Relaxed structures from a DFT study of Al(N(CH3)2)3 adsorbed on Al-terminated Al3Ti(110)

They can include metastable forms and reference structures, such as a clean host or a free molecule. Learned potentials proposed many of the starting structures, and made any amorphous part.

A slab (Al89C6H18N3Ti24), relaxed in rev-vdW-DF2 with the first 64 atoms held:
140
Lattice="13.8447 0 0 -3.1364 13.4847 0 0 0 27.5" pbc="T T F"
Al 2.4 0.843 6
Al 9.322 0.843 6
Al 0.277 2.528 6
Al 7.2 2.528 6
Al 5.077 4.214 6
Al 11.999 4.214 6
Al 2.954 5.9 6
Al 9.877 5.9 6
Al 0.832 7.585 6
Al 7.754 7.585 6
Al -1.291 9.271 6
Al 5.631 9.271 6
Al 3.509 10.956 6
Al 10.431 10.956 6
Al 1.386 12.642 6
Al 8.309 12.642 6
Al 0 0 7.355
Ti 6.922 0 7.355
Al 4.8 1.686 7.355
Ti 11.722 1.686 7.355
Ti 2.677 3.371 7.355
Al 9.599 3.371 7.355
Al 0.554 5.057 7.355
Ti 7.477 5.057 7.355
Ti -1.568 6.742 7.355
Al 5.354 6.742 7.355
Ti 3.232 8.428 7.355
Al 10.154 8.428 7.355
Al 1.109 10.114 7.355
Ti 8.031 10.114 7.355
Ti -1.014 11.799 7.355
Al 5.909 11.799 7.355
Al 2.4 0.843 8.71
Al 9.322 0.843 8.71
Al 0.277 2.528 8.71
Al 7.2 2.528 8.71
Al 5.077 4.214 8.71
Al 11.999 4.214 8.71
Al 2.954 5.9 8.71
Al 9.877 5.9 8.71
Al 0.832 7.585 8.71
Al 7.754 7.585 8.71
Al -1.291 9.271 8.71
Al 5.631 9.271 8.71
Al 3.509 10.956 8.71
Al 10.431 10.956 8.71
Al 1.386 12.642 8.71
Al 8.309 12.642 8.71
Ti 0 0 10.066
Al 6.922 0 10.066
Ti 4.8 1.686 10.066
Al 11.722 1.686 10.066
Al 2.677 3.371 10.066
Ti 9.599 3.371 10.066
Ti 0.554 5.057 10.066
Al 7.477 5.057 10.066
Al -1.568 6.742 10.066
Ti 5.354 6.742 10.066
Al 3.232 8.428 10.066
Ti 10.154 8.428 10.066
Ti 1.109 10.114 10.066
Al 8.031 10.114 10.066
Al -1.014 11.799 10.066
Ti 5.909 11.799 10.066
Al 2.397 0.847 11.414
Al 9.319 0.839 11.418
Al 0.276 2.533 11.415
Al 7.202 2.525 11.416
Al 5.078 4.211 11.409
Al 12.002 4.218 11.418
Al 2.958 5.9 11.382
Al 9.88 5.897 11.416
Al 7.757 7.585 11.408
Al -1.291 9.272 11.375
Al 5.632 9.267 11.384
Al 10.427 10.958 11.414
Al 1.384 12.641 11.374
Al 8.303 12.642 11.415
Al 0.841 7.59 11.454
Al 3.505 10.945 11.454
Ti 11.719 1.688 12.784
Ti 2.679 3.379 12.779
Ti 7.491 5.045 12.774
Ti -1.564 6.764 12.784
Ti 3.256 8.407 12.814
Ti 8.024 10.11 12.78
Ti -1.025 11.808 12.771
Ti 3.766 13.476 12.785
Al 5.392 6.714 12.892
Al 13.835 0.007 12.965
Al 4.802 1.705 12.951
Al 9.604 3.367 12.971
Al 0.582 5.105 13.002
Al 10.136 8.421 12.951
Al 1.109 10.112 12.963
Al 5.867 11.761 13.004
Al 3.022 5.907 13.988
Al 5.638 9.205 13.992
Al -1.341 9.286 13.984
Al 1.359 12.688 13.981
Al 9.308 0.831 14.065
Al 2.384 0.862 14.06
Al 0.272 2.542 14.059
Al 7.204 2.514 14.063
Al 5.097 4.203 14.054
Al 12.007 4.231 14.065
Al 9.891 5.899 14.063
Al 7.769 7.569 14.054
Al 10.409 10.967 14.06
Al 8.294 12.644 14.059
Al 0.824 7.627 14.23
Al 3.461 10.952 14.229
Al 3.107 8.524 15.738
H 5.506 6.63 15.82
N 1.22 7.864 16.185
N 3.295 10.512 16.182
H 2.047 5.904 16.448
H 0.059 9.642 16.387
H 1.282 11.191 16.351
H 5.394 10.195 16.47
H 0.287 6.024 16.741
H 4.838 11.869 16.764
C 1.254 6.546 16.865
C 5.273 6.815 16.88
C 0.225 8.687 16.902
C 4.572 10.803 16.88
C 2.241 11.273 16.881
H 2.506 12.345 16.931
N 4.149 7.707 17.012
H -0.746 8.16 16.952
H 5.083 5.827 17.355
H 6.193 7.224 17.356
H 1.456 6.666 17.941
H 0.551 8.897 17.936
H 2.104 10.909 17.915
H 4.492 10.574 17.955
C 3.845 7.945 18.41
H 2.984 8.624 18.526
H 3.6 7.004 18.948
H 4.703 8.401 18.95

A slab (Al89C6H18N3Ti24), relaxed in rev-vdW-DF2 with the first 64 atoms held:
140
Lattice="13.8447 0 0 -3.1364 13.4847 0 0 0 27.5" pbc="T T F"
Al 2.4 0.843 6
Al 9.322 0.843 6
Al 0.277 2.528 6
Al 7.2 2.528 6
Al 5.077 4.214 6
Al 11.999 4.214 6
Al 2.954 5.9 6
Al 9.877 5.9 6
Al 0.832 7.585 6
Al 7.754 7.585 6
Al -1.291 9.271 6
Al 5.631 9.271 6
Al 3.509 10.956 6
Al 10.431 10.956 6
Al 1.386 12.642 6
Al 8.309 12.642 6
Al 0 0 7.355
Ti 6.922 0 7.355
Al 4.8 1.686 7.355
Ti 11.722 1.686 7.355
Ti 2.677 3.371 7.355
Al 9.599 3.371 7.355
Al 0.554 5.057 7.355
Ti 7.477 5.057 7.355
Ti -1.568 6.742 7.355
Al 5.354 6.742 7.355
Ti 3.232 8.428 7.355
Al 10.154 8.428 7.355
Al 1.109 10.114 7.355
Ti 8.031 10.114 7.355
Ti -1.014 11.799 7.355
Al 5.909 11.799 7.355
Al 2.4 0.843 8.71
Al 9.322 0.843 8.71
Al 0.277 2.528 8.71
Al 7.2 2.528 8.71
Al 5.077 4.214 8.71
Al 11.999 4.214 8.71
Al 2.954 5.9 8.71
Al 9.877 5.9 8.71
Al 0.832 7.585 8.71
Al 7.754 7.585 8.71
Al -1.291 9.271 8.71
Al 5.631 9.271 8.71
Al 3.509 10.956 8.71
Al 10.431 10.956 8.71
Al 1.386 12.642 8.71
Al 8.309 12.642 8.71
Ti 0 0 10.066
Al 6.922 0 10.066
Ti 4.8 1.686 10.066
Al 11.722 1.686 10.066
Al 2.677 3.371 10.066
Ti 9.599 3.371 10.066
Ti 0.554 5.057 10.066
Al 7.477 5.057 10.066
Al -1.568 6.742 10.066
Ti 5.354 6.742 10.066
Al 3.232 8.428 10.066
Ti 10.154 8.428 10.066
Ti 1.109 10.114 10.066
Al 8.031 10.114 10.066
Al -1.014 11.799 10.066
Ti 5.909 11.799 10.066
Al 9.329 0.844 11.344
Al 7.751 7.579 11.34
Al 2.405 0.851 11.42
Al 0.282 2.53 11.417
Al 7.211 2.535 11.412
Al 12.003 4.22 11.403
Al 2.943 5.897 11.392
Al 0.824 7.587 11.416
Al -1.293 9.268 11.42
Al 5.63 9.266 11.399
Al 3.505 10.957 11.413
Al 10.436 10.952 11.414
Al 8.313 12.636 11.412
Al 1.389 12.651 11.415
Al 5.078 4.218 11.46
Al 9.868 5.897 11.481
Ti 11.741 1.674 12.767
Ti 2.686 3.395 12.809
Ti 7.465 5.037 12.8
Ti 12.261 6.73 12.804
Ti 3.214 8.439 12.769
Ti 8.033 10.097 12.77
Ti -1.007 11.805 12.782
Ti 3.81 13.48 12.764
Al 9.623 3.368 12.94
Al 5.303 6.731 12.875
Al 5.905 11.755 12.934
Al 0.018 -0.001 12.964
Al 0.541 5.056 12.952
Al 10.134 8.386 13.027
Al 1.101 10.12 12.966
Al 4.859 1.766 13.062
Al 9.388 0.749 13.921
Al 7.697 7.572 13.898
Al 12.007 4.217 14.037
Al 2.898 5.927 14.017
Al 5.612 9.279 14.03
Al 2.42 0.856 14.065
Al 7.295 2.436 14.114
Al 0.291 2.53 14.067
Al 0.803 7.595 14.061
Al -1.299 9.27 14.068
Al 10.446 10.948 14.058
Al 3.502 10.967 14.061
Al 8.342 12.606 14.053
Al 1.401 12.656 14.055
Al 5.1 4.388 14.277
Al 9.793 5.849 14.305
Al 7.513 4.634 15.634
H 5.906 7.072 15.766
H 9.802 2.751 15.979
N 7.675 2.694 16.112
N 5.648 5.007 16.254
N 9.136 5.662 16.307
H 7.952 7.459 16.317
H 5.713 1.885 16.37
H 9.129 1.179 16.462
C 5.402 6.442 16.511
H 4.322 6.673 16.453
C 9.009 2.277 16.571
H 7.035 0.781 16.741
C 6.708 1.833 16.829
H 10.699 4.269 16.759
C 8.746 6.965 16.9
H 9.608 7.655 16.927
H 4.728 3.25 17.081
C 10.189 5.128 17.206
C 4.894 4.301 17.32
H 3.897 4.766 17.419
H 10.953 5.907 17.375
H 5.758 6.725 17.519
H 9.156 2.513 17.641
H 6.639 2.09 17.901
H 8.371 6.833 17.932
H 9.776 4.833 18.187
H 5.402 4.377 18.298

A slab (Al89C6H18N3Ti24), relaxed in rev-vdW-DF2 with the first 64 atoms held:
140
Lattice="13.8447 0 0 -3.1364 13.4847 0 0 0 27.5" pbc="T T F"
Al 2.4 0.843 6
Al 9.322 0.843 6
Al 0.277 2.528 6
Al 7.2 2.528 6
Al 5.077 4.214 6
Al 11.999 4.214 6
Al 2.954 5.9 6
Al 9.877 5.9 6
Al 0.832 7.585 6
Al 7.754 7.585 6
Al -1.291 9.271 6
Al 5.631 9.271 6
Al 3.509 10.956 6
Al 10.431 10.956 6
Al 1.386 12.642 6
Al 8.309 12.642 6
Al 0 0 7.355
Ti 6.922 0 7.355
Al 4.8 1.686 7.355
Ti 11.722 1.686 7.355
Ti 2.677 3.371 7.355
Al 9.599 3.371 7.355
Al 0.554 5.057 7.355
Ti 7.477 5.057 7.355
Ti -1.568 6.742 7.355
Al 5.354 6.742 7.355
Ti 3.232 8.428 7.355
Al 10.154 8.428 7.355
Al 1.109 10.114 7.355
Ti 8.031 10.114 7.355
Ti -1.014 11.799 7.355
Al 5.909 11.799 7.355
Al 2.4 0.843 8.71
Al 9.322 0.843 8.71
Al 0.277 2.528 8.71
Al 7.2 2.528 8.71
Al 5.077 4.214 8.71
Al 11.999 4.214 8.71
Al 2.954 5.9 8.71
Al 9.877 5.9 8.71
Al 0.832 7.585 8.71
Al 7.754 7.585 8.71
Al -1.291 9.271 8.71
Al 5.631 9.271 8.71
Al 3.509 10.956 8.71
Al 10.431 10.956 8.71
Al 1.386 12.642 8.71
Al 8.309 12.642 8.71
Ti 0 0 10.066
Al 6.922 0 10.066
Ti 4.8 1.686 10.066
Al 11.722 1.686 10.066
Al 2.677 3.371 10.066
Ti 9.599 3.371 10.066
Ti 0.554 5.057 10.066
Al 7.477 5.057 10.066
Al -1.568 6.742 10.066
Ti 5.354 6.742 10.066
Al 3.232 8.428 10.066
Ti 10.154 8.428 10.066
Ti 1.109 10.114 10.066
Al 8.031 10.114 10.066
Al -1.014 11.799 10.066
Ti 5.909 11.799 10.066
Al 2.404 0.835 11.412
Al 9.327 0.852 11.416
Al 0.283 2.525 11.364
Al 7.207 2.536 11.416
Al 5.079 4.213 11.415
Al 12.009 4.222 11.438
Al 2.949 5.9 11.412
Al 9.881 5.911 11.439
Al 0.825 7.58 11.408
Al 7.749 7.591 11.365
Al -1.294 9.263 11.401
Al 5.622 9.273 11.413
Al 3.506 10.958 11.415
Al 10.432 10.951 11.412
Al 1.388 12.639 11.415
Al 8.307 12.644 11.415
Ti 6.929 0.009 12.781
Ti 11.748 1.688 12.777
Ti 2.694 3.356 12.767
Ti 7.472 5.083 12.777
Ti 3.214 8.424 12.784
Ti 8.012 10.127 12.768
Ti -1.014 11.783 12.782
Al 0.562 5.019 12.911
Al 5.318 6.734 12.947
Ti 12.264 6.729 12.854
Al 10.111 8.425 12.912
Al 10.708 13.449 12.948
Al 4.814 1.684 12.967
Al 1.091 10.092 12.986
Al 5.903 11.814 12.967
Al 9.67 3.461 13.057
Al 0.336 2.452 13.965
Al 0.815 7.535 14.04
Al 7.664 7.626 13.967
Al -1.336 9.246 14.026
Al 2.427 0.812 14.054
Al 9.338 0.868 14.057
Al 7.219 2.55 14.058
Al 5.09 4.214 14.065
Al 2.957 5.885 14.059
Al 5.593 9.291 14.055
Al 3.498 10.965 14.062
Al 10.416 10.957 14.058
Al 1.395 12.634 14.061
Al 8.305 12.656 14.065
Al 12.122 4.181 14.193
Al 9.811 6.01 14.197
Al 11.998 6.388 15.872
H 0.641 5.136 16.036
H 10.239 8.528 16.021
N 12.461 4.464 16.16
N 10.015 6.406 16.158
H -0.072 8.922 16.322
H 0.455 3.408 16.45
H 10.724 3.281 16.544
H 8.6 7.982 16.472
C 0.027 4.42 16.6
H 9.233 4.46 16.566
C 9.682 7.777 16.601
H 12.261 2.489 16.902
C 11.726 3.455 16.953
C 9.208 5.476 16.977
H 8.151 5.798 16.963
N -1.095 7.323 17.254
C -0.347 8.555 17.327
H 0.105 4.665 17.673
H 9.93 7.907 17.669
H -0.918 9.368 17.825
H 0.602 8.43 17.892
H 11.64 3.746 18.014
H 9.549 5.454 18.027
H 11.852 5.916 18.561
C -1.404 6.847 18.592
H -0.485 6.638 19.18
H 11.854 7.589 19.175

A slab (Al89C6H18N3Ti24), relaxed in rev-vdW-DF2 with the first 64 atoms held:
140
Lattice="13.8447 0 0 -3.1364 13.4847 0 0 0 27.5" pbc="T T F"
Al 2.4 0.843 6
Al 9.322 0.843 6
Al 0.277 2.528 6
Al 7.2 2.528 6
Al 5.077 4.214 6
Al 11.999 4.214 6
Al 2.954 5.9 6
Al 9.877 5.9 6
Al 0.832 7.585 6
Al 7.754 7.585 6
Al -1.291 9.271 6
Al 5.631 9.271 6
Al 3.509 10.956 6
Al 10.431 10.956 6
Al 1.386 12.642 6
Al 8.309 12.642 6
Al 0 0 7.355
Ti 6.922 0 7.355
Al 4.8 1.686 7.355
Ti 11.722 1.686 7.355
Ti 2.677 3.371 7.355
Al 9.599 3.371 7.355
Al 0.554 5.057 7.355
Ti 7.477 5.057 7.355
Ti -1.568 6.742 7.355
Al 5.354 6.742 7.355
Ti 3.232 8.428 7.355
Al 10.154 8.428 7.355
Al 1.109 10.114 7.355
Ti 8.031 10.114 7.355
Ti -1.014 11.799 7.355
Al 5.909 11.799 7.355
Al 2.4 0.843 8.71
Al 9.322 0.843 8.71
Al 0.277 2.528 8.71
Al 7.2 2.528 8.71
Al 5.077 4.214 8.71
Al 11.999 4.214 8.71
Al 2.954 5.9 8.71
Al 9.877 5.9 8.71
Al 0.832 7.585 8.71
Al 7.754 7.585 8.71
Al -1.291 9.271 8.71
Al 5.631 9.271 8.71
Al 3.509 10.956 8.71
Al 10.431 10.956 8.71
Al 1.386 12.642 8.71
Al 8.309 12.642 8.71
Ti 0 0 10.066
Al 6.922 0 10.066
Ti 4.8 1.686 10.066
Al 11.722 1.686 10.066
Al 2.677 3.371 10.066
Ti 9.599 3.371 10.066
Ti 0.554 5.057 10.066
Al 7.477 5.057 10.066
Al -1.568 6.742 10.066
Ti 5.354 6.742 10.066
Al 3.232 8.428 10.066
Ti 10.154 8.428 10.066
Ti 1.109 10.114 10.066
Al 8.031 10.114 10.066
Al -1.014 11.799 10.066
Ti 5.909 11.799 10.066
Al 2.41 0.85 11.44
Al 9.324 0.842 11.415
Al 0.282 2.54 11.438
Al 7.194 2.529 11.412
Al 5.07 4.209 11.401
Al 11.995 4.22 11.364
Al 2.951 5.892 11.409
Al 9.868 5.902 11.412
Al 0.833 7.58 11.412
Al 7.751 7.587 11.414
Al -1.292 9.272 11.415
Al 5.634 9.268 11.415
Al 3.513 10.948 11.413
Al 10.436 10.965 11.416
Al 1.393 12.638 11.365
Al 8.316 12.649 11.416
Ti 11.718 1.712 12.777
Ti 7.46 5.053 12.781
Ti 12.258 6.756 12.767
Ti 3.231 8.411 12.784
Ti 8.038 10.122 12.781
Ti -0.988 11.8 12.777
Ti 3.803 13.47 12.768
Al 4.806 1.644 12.913
Ti 2.666 3.356 12.855
Al 9.564 3.363 12.947
Al 0.516 5.056 12.911
Al 1.109 10.077 12.948
Al 5.337 6.721 12.986
Al 10.148 8.442 12.967
Al 5.923 11.797 12.967
Al 0.071 0.089 13.057
Al 5.063 4.165 14.025
Al 11.911 4.255 13.964
Al 2.909 5.872 14.041
Al 1.445 12.564 13.967
Al 9.336 0.843 14.065
Al 7.203 2.514 14.058
Al 9.839 5.92 14.054
Al 0.817 7.585 14.059
Al 7.744 7.593 14.061
Al -1.294 9.284 14.065
Al 5.642 9.263 14.062
Al 3.537 10.925 14.055
Al 10.448 10.98 14.058
Al 8.328 12.664 14.057
Al 2.521 0.804 14.198
Al 0.216 2.641 14.192
Al 2.391 3.021 15.873
H 4.873 1.795 16.021
H 0.606 5.161 16.036
N 2.858 1.094 16.158
N 0.412 3.036 16.16
H 4.49 5.291 16.326
H -1.036 4.587 16.444
H 4.714 0.076 16.477
H 13.497 1.075 16.539
C 4.268 1.083 16.603
C 0.046 4.399 16.598
H -1.996 13.377 16.57
C -0.407 2.09 16.949
H 12.375 2.392 16.895
C 2.135 0.1 16.981
H -0.448 12.628 16.972
N 3.128 3.967 17.256
C 4.19 4.941 17.331
H 4.337 1.358 17.669
H 0.263 4.532 17.672
H 5.103 4.536 17.821
H 3.885 5.841 17.904
H 2.035 0.432 18.029
H -0.108 2.071 18.011
H 1.924 2.81 18.563
C 2.72 3.57 18.593
H 3.563 3.142 19.178
H 2.334 4.43 19.181

A slab (Al88Ti24), relaxed in rev-vdW-DF2 with the first 64 atoms held:
112
Lattice="13.8447 0 0 -3.1364 13.4847 0 0 0 22.5" pbc="T T F"
Al 2.4 0.843 6
Al 9.322 0.843 6
Al 0.277 2.528 6
Al 7.2 2.528 6
Al 5.077 4.214 6
Al 11.999 4.214 6
Al 2.954 5.9 6
Al 9.877 5.9 6
Al 0.832 7.585 6
Al 7.754 7.585 6
Al -1.291 9.271 6
Al 5.631 9.271 6
Al 3.509 10.956 6
Al 10.431 10.956 6
Al 1.386 12.642 6
Al 8.309 12.642 6
Al 0 0 7.355
Ti 6.922 0 7.355
Al 4.8 1.686 7.355
Ti 11.722 1.686 7.355
Ti 2.677 3.371 7.355
Al 9.599 3.371 7.355
Al 0.554 5.057 7.355
Ti 7.477 5.057 7.355
Ti -1.568 6.742 7.355
Al 5.354 6.742 7.355
Ti 3.232 8.428 7.355
Al 10.154 8.428 7.355
Al 1.109 10.114 7.355
Ti 8.031 10.114 7.355
Ti -1.014 11.799 7.355
Al 5.909 11.799 7.355
Al 2.4 0.843 8.71
Al 9.322 0.843 8.71
Al 0.277 2.528 8.71
Al 7.2 2.528 8.71
Al 5.077 4.214 8.71
Al 11.999 4.214 8.71
Al 2.954 5.9 8.71
Al 9.877 5.9 8.71
Al 0.832 7.585 8.71
Al 7.754 7.585 8.71
Al -1.291 9.271 8.71
Al 5.631 9.271 8.71
Al 3.509 10.956 8.71
Al 10.431 10.956 8.71
Al 1.386 12.642 8.71
Al 8.309 12.642 8.71
Ti 0 0 10.066
Al 6.922 0 10.066
Ti 4.8 1.686 10.066
Al 11.722 1.686 10.066
Al 2.677 3.371 10.066
Ti 9.599 3.371 10.066
Ti 0.554 5.057 10.066
Al 7.477 5.057 10.066
Al -1.568 6.742 10.066
Ti 5.354 6.742 10.066
Al 3.232 8.428 10.066
Ti 10.154 8.428 10.066
Ti 1.109 10.114 10.066
Al 8.031 10.114 10.066
Al -1.014 11.799 10.066
Ti 5.909 11.799 10.066
Al 2.4 0.842 11.415
Al 9.322 0.843 11.415
Al 0.277 2.529 11.415
Al 7.2 2.529 11.415
Al 5.077 4.214 11.415
Al 11.999 4.214 11.415
Al 2.955 5.9 11.414
Al 9.876 5.9 11.415
Al 0.832 7.586 11.415
Al 7.754 7.586 11.415
Al -1.291 9.271 11.415
Al 5.631 9.272 11.415
Al 3.51 10.957 11.415
Al 10.431 10.956 11.415
Al 1.386 12.642 11.415
Al 8.308 12.642 11.414
Ti 6.922 0.001 12.782
Ti 11.722 1.686 12.782
Ti 2.677 3.371 12.782
Ti 7.476 5.057 12.783
Ti -1.569 6.743 12.783
Ti 3.231 8.429 12.782
Ti 8.031 10.114 12.783
Ti -1.014 11.799 12.782
Al 0 0 12.964
Al 4.799 1.686 12.964
Al 9.599 3.372 12.964
Al 0.553 5.057 12.963
Al 5.353 6.743 12.963
Al 10.153 8.427 12.964
Al 1.109 10.114 12.964
Al 5.908 11.8 12.964
Al 2.399 0.843 14.062
Al 9.322 0.844 14.062
Al 0.277 2.528 14.062
Al 7.199 2.529 14.062
Al 5.076 4.215 14.062
Al 12 4.214 14.062
Al 2.953 5.9 14.062
Al 9.876 5.899 14.062
Al 0.831 7.586 14.062
Al 7.753 7.585 14.062
Al -1.291 9.271 14.062
Al 5.631 9.272 14.062
Al 3.508 10.957 14.062
Al 10.431 10.957 14.062
Al 1.386 12.643 14.062
Al 8.308 12.642 14.062
